Relaxed point defects in SiS2 (P21/c)

Each is one defect in a periodic cell, named by the atoms that it adds and removes. Nearby atoms may have rearranged, and its site needn't be the most stable one. Unless it was free, the lattice is the bulk crystal's, which may come from another functional.

Se in place of one Si atom (S32SeSi15, charge +2), loosely relaxed in r2SCAN+rVV10:
48
Lattice="4.807 -7.8154 5.6702 4.807 7.8154 5.6702 -2.7689 0 11.3541" pbc="T T T"
S 1.074 1.189 2.954
Si 4.189 -1.04 5.027
S 3.236 -2.806 5.728
S -0.023 -0.841 5.726
S 3.352 0.826 5.656
S 3.071 4.974 5.726
Si 5.333 1.061 6.398
Si 3.503 -2.849 7.843
Si 3.438 4.994 7.849
S 2.752 -4.788 8.412
S -0.501 1.101 8.5
S 5.655 1.165 8.506
S 2.667 3.113 8.487
S 5.45 4.82 8.53
S 5.492 -3.029 8.624
S 2.506 -1.121 8.589
Si 4.699 -4.9 9.223
Si 4.676 2.928 9.188
Si 2.869 -1.023 10.698
Si 2.792 6.799 10.651
S 5.016 -5.059 11.325
S 2.01 0.859 11.281
S 4.974 2.905 11.318
S 1.861 4.977 11.326
S 1.979 -2.814 11.43
S 4.847 -0.722 11.446
S 8.75 0.572 11.397
Si 3.983 -6.786 12.041
Si 3.994 1.149 12.013
Se -1.554 1 12.096
Si 1.871 5.002 13.413
Si 2.153 -2.817 13.553
S 1.347 -4.727 14.11
S 1.252 3.086 14.094
S 7.284 -1.048 14.215
S 4.311 1.239 14.15
S 4.147 -3.045 14.328
S 1.162 -1.074 14.251
S 3.927 4.936 14.426
Si 3.335 -4.949 14.812
Si 3.189 2.818 14.948
S 3.655 6.017 16.178
Si 1.509 6.447 16.187
S 3.605 -4.774 16.968
S 6.785 0.831 17.01
S 3.497 2.845 17.029
S 3.417 -0.784 17.102
S 5.719 -1.106 19.837

Se in place of one Si atom (S32SeSi15), relaxed in r2SCAN+rVV10:
48
Lattice="4.807 -7.8154 5.6702 4.807 7.8154 5.6702 -2.7689 0 11.3541" pbc="T T T"
S 1.301 1.285 3.07
Si 4.193 -1.054 5.019
S 3.374 0.831 5.614
S 3.215 4.952 5.656
S 3.286 -2.821 5.784
S 0.085 -0.763 5.783
Se 4.932 -6.562 6.607
Si 3.546 4.981 7.77
Si 3.631 -2.872 7.897
S 5.617 1.083 8.417
S 2.689 3.125 8.404
S 2.98 -4.842 8.453
S 5.526 4.708 8.525
S 2.519 -1.195 8.589
S -0.579 1.085 8.554
S 5.599 -2.963 8.704
Si 4.672 2.847 9.142
Si 4.943 -4.905 9.369
Si 8.79 -1.029 10.55
Si 2.934 6.813 10.635
Si 2.8 -1.082 10.704
S 7.768 0.753 10.826
S 2.002 0.811 11.288
S 4.942 2.807 11.26
S 1.981 5.034 11.308
S 1.807 -2.816 11.433
S 4.794 -0.857 11.417
S 4.979 -4.902 11.501
S -1.729 -0.679 11.634
Si 4.005 1.044 11.996
Si 4.037 -6.722 12.085
Si 2.249 4.956 13.432
Si 2.073 -2.859 13.552
S 1.418 3.081 14.007
S 1.25 -4.754 14.109
S 4.35 1.098 14.105
S 7.491 -1.016 14.169
S 4.214 4.735 14.241
S 4.045 -3.091 14.348
S 1.091 -1.117 14.263
Si 3.377 2.852 14.812
Si 3.213 -4.988 14.893
S 6.892 0.859 16.921
S 3.593 2.817 16.937
S 3.506 -4.96 17.013
S 3.43 -0.804 17.051
Si 2.608 1.074 17.657
S 6.043 -1.133 19.779

Se in place of one Si atom (S32SeSi15, charge -2), relaxed in r2SCAN+rVV10:
48
Lattice="4.807 -7.8154 5.6702 4.807 7.8154 5.6702 -2.7689 0 11.3541" pbc="T T T"
S 0.745 1.188 2.529
Si 4.236 -1.1 5.036
S 0.225 -0.76 5.74
S 3.452 0.788 5.661
S 2.591 4.991 5.709
S 3.204 -2.813 5.752
Se 4.934 -6.095 6.094
Si -0.683 1.073 6.364
Si 3.971 5.084 7.508
Si 3.44 -2.83 7.868
S 3.069 3.128 8.136
S 5.439 -3.053 8.545
S 5.827 1.044 8.476
S -0.312 1.245 8.454
S 2.608 -4.664 8.552
S 2.454 -1.066 8.557
S 5.75 4.679 8.873
Si 4.651 -4.963 9.13
Si 4.852 2.827 9.193
Si 3.068 6.726 10.63
Si 8.568 -1.215 10.72
Si 2.674 -1.033 10.679
S 5.007 -5.001 11.228
S 7.694 0.628 11.245
S 4.68 -0.835 11.343
S 1.897 0.849 11.321
S 4.906 2.746 11.334
S 1.663 -2.749 11.42
S 2.084 5.015 11.416
Si 3.909 1.026 12.019
Si 2.198 -2.807 13.493
Si 2.218 5 13.546
S 4.278 -2.876 13.885
S 4.242 1.049 14.141
S 7.585 -1.188 14.224
S 1.357 3.131 14.16
S 1.597 -4.688 14.256
S 1.18 -1.1 14.281
S 4.203 4.687 14.29
Si 3.693 -4.698 14.86
Si 3.338 2.829 14.879
S 4.148 -4.506 16.837
S 6.958 0.746 16.961
S 3.647 2.734 16.991
S 3.462 -0.903 17.114
S 2.688 6.115 17.56
Si 2.682 0.993 17.74
S 6.074 -1.067 19.926

Se in place of one Si atom (S32SeSi15, charge -4), relaxed in r2SCAN+rVV10:
48
Lattice="4.807 -7.8154 5.6702 4.807 7.8154 5.6702 -2.7689 0 11.3541" pbc="T T T"
S 1.077 1.152 3.082
Si 4.173 -1.066 4.992
S 3.404 0.834 5.622
S 2.697 4.953 5.699
S 3.265 -2.82 5.768
S 0.162 -0.704 5.93
Si 5.388 1.015 6.364
Si 3.998 5.128 7.505
Si 3.571 -2.925 7.896
S 3.017 3.17 8.197
S 5.756 1.033 8.448
S 2.783 -4.773 8.516
S 2.543 -1.147 8.549
S 5.528 -3.071 8.641
S -0.517 1.199 8.566
S 5.746 4.666 8.865
Si 4.818 2.826 9.187
Si 4.839 -5.065 9.287
Si 3.097 6.774 10.643
Si 8.596 -1.164 10.705
Si 2.724 -1.078 10.671
S 7.677 0.638 11.04
S 1.964 0.827 11.265
S 4.945 2.701 11.328
S 4.774 -4.83 11.446
S 1.64 -2.738 11.387
S 4.711 -0.918 11.409
S 2.14 5.007 11.357
Si 3.953 0.974 12.012
Si 4.022 -6.661 12.156
Si 2.04 -2.863 13.5
Si 2.259 4.961 13.489
S 1.3 -4.73 14.037
S 4.254 1.018 14.137
S 1.397 3.09 14.094
S 3.98 -2.987 14.24
S 7.656 -1.109 14.223
S 1.047 -1.099 14.252
S 4.245 4.648 14.255
Si 3.354 2.813 14.859
Si 3.263 -4.916 15.192
S 6.907 0.749 16.937
Se 2.336 -5.964 17.025
S 4.361 -4.593 16.985
S 3.622 2.749 16.976
S 3.409 -0.86 17.063
S 2.706 6.221 17.595
S 6.109 -1.134 19.89

Se in place of one Si atom (S32SeSi15, charge -3, atomic moments summing to 0.6 μB), loosely relaxed in r2SCAN+rVV10:
48
Lattice="4.807 -7.8154 5.6702 4.807 7.8154 5.6702 -2.7689 0 11.3541" pbc="T T T"
S 0.937 1.137 2.784
Si 4.214 -1.087 5.04
S 3.436 0.81 5.658
S 2.615 4.918 5.729
Se 4.811 -6.094 5.795
S 3.234 -2.813 5.776
S 0.189 -0.764 5.842
Si 3.971 5.077 7.527
Si 3.504 -2.889 7.901
S 3.058 3.124 8.198
S 2.694 -4.727 8.547
S 5.819 1.041 8.477
S -0.39 1.231 8.504
S 5.48 -3.074 8.601
S 2.487 -1.11 8.558
S 5.762 4.668 8.886
Si 4.766 -5.065 9.167
Si 4.859 2.823 9.216
Si 8.54 -1.238 10.739
Si 2.685 -1.042 10.676
Si 3.067 6.721 10.66
S 7.591 0.55 11.224
S 4.901 -4.946 11.318
S 1.924 0.854 11.306
S 1.65 -2.735 11.422
S 4.685 -0.86 11.366
S 4.932 2.734 11.358
S 2.077 4.996 11.423
Si 3.928 1.011 12.027
Si 4.086 -6.721 12.079
Si 2.179 -2.791 13.5
Si 2.221 4.983 13.552
S 4.238 -2.885 13.95
S 7.604 -1.185 14.25
S 4.247 1.038 14.152
S 1.366 3.111 14.162
S 1.533 -4.648 14.267
S 1.165 -1.074 14.283
S 4.214 4.672 14.29
Si 3.608 -4.717 14.932
Si 3.342 2.822 14.884
S 4.095 -4.54 16.893
S 6.93 0.726 16.972
S 3.644 2.735 16.997
S 3.444 -0.887 17.115
S 2.664 6.137 17.591
Si 2.659 1.002 17.746
S 6.072 -1.097 19.942

Se in place of one Si atom (S32SeSi15, charge -1, atomic moments summing to 0.6 μB), relaxed in r2SCAN+rVV10:
48
Lattice="4.807 -7.8154 5.6702 4.807 7.8154 5.6702 -2.7689 0 11.3541" pbc="T T T"
S 1.264 1.282 3.081
Si 4.194 -1.063 4.996
S 3.387 0.828 5.604
S 3.188 4.899 5.675
S 3.286 -2.827 5.767
S 0.083 -0.745 5.81
Se 4.682 -6.675 6.761
Si 3.533 4.949 7.78
Si 3.624 -2.87 7.878
S 5.645 1.071 8.399
S 2.696 3.084 8.425
S 2.955 -4.824 8.455
S -0.528 1.173 8.546
S 5.526 4.686 8.509
S 2.5 -1.189 8.553
S 5.584 -2.956 8.688
Si 4.688 2.824 9.134
Si 4.94 -4.904 9.357
Si 8.767 -1.062 10.589
Si 2.752 -1.081 10.672
Si 2.939 6.804 10.669
S 7.652 0.658 10.858
S 1.992 0.827 11.262
S 4.957 2.781 11.252
S 1.986 5.025 11.33
S 1.718 -2.78 11.41
S 4.755 -0.879 11.364
S 4.934 -4.862 11.48
S -1.792 -0.654 11.665
Si 3.996 1.021 11.967
Si 4.037 -6.689 12.111
Si 2.246 4.935 13.449
Si 2.107 -2.838 13.519
S 1.423 3.053 14.022
S 4.349 1.068 14.079
S 1.376 -4.707 14.185
S 4.116 -2.952 14.166
S 1.09 -1.103 14.248
S 7.461 -1.072 14.208
S 4.224 4.705 14.227
Si 3.388 2.824 14.8
Si 3.393 -4.824 14.99
S 6.887 0.848 16.941
S 3.621 2.786 16.922
S 3.757 -4.795 16.99
S 3.432 -0.828 17.037
Si 2.621 1.05 17.643
S 6.05 -1.157 19.809

Se in place of one Si atom (S32SeSi15, charge +1, atomic moments summing to 0.6 μB), relaxed in r2SCAN+rVV10:
48
Lattice="4.807 -7.8154 5.6702 4.807 7.8154 5.6702 -2.7689 0 11.3541" pbc="T T T"
S 1.003 1.216 2.955
Si 4.168 -1.04 5.017
S 3.357 0.834 5.641
S 3.2 -2.799 5.723
S 3.077 5.014 5.739
S -0.011 -0.819 5.755
Si 5.352 1.059 6.364
Si 3.479 -2.833 7.838
Si 3.461 4.97 7.842
S 2.711 -4.752 8.432
S -0.521 1.128 8.505
S 5.659 1.131 8.478
S 2.674 3.091 8.482
S 5.47 4.766 8.536
S 5.47 -3.019 8.608
S 2.494 -1.098 8.573
Si 4.667 -4.881 9.232
Si 4.68 2.886 9.183
Si 2.843 -1.024 10.683
Si 2.806 6.777 10.674
S -1.186 -1.607 10.874
S 4.98 -5.021 11.338
S 8.663 0.673 11.345
S 2.008 0.852 11.292
S 4.992 2.853 11.306
S 1.86 4.985 11.346
S 1.941 -2.807 11.411
S 4.832 -0.761 11.408
Si 3.974 -6.766 12.048
Si 4.004 1.109 12.018
Se -1.65 1.019 12.065
Si 2.128 -2.807 13.532
Si 2.029 4.955 13.454
S 1.333 -4.714 14.102
S 4.301 1.144 14.141
S 1.288 3.058 14.091
S 1.121 -1.078 14.244
S 7.332 -1.064 14.231
S 4.124 -3.016 14.293
S 4.044 4.767 14.266
Si 3.322 -4.917 14.821
Si 3.255 2.828 14.882
Si 1.576 6.501 16.257
S 3.593 -4.726 16.959
S 6.79 0.826 16.996
S 3.532 2.817 16.987
S 3.397 -0.814 17.088
S 5.827 -1.161 19.87
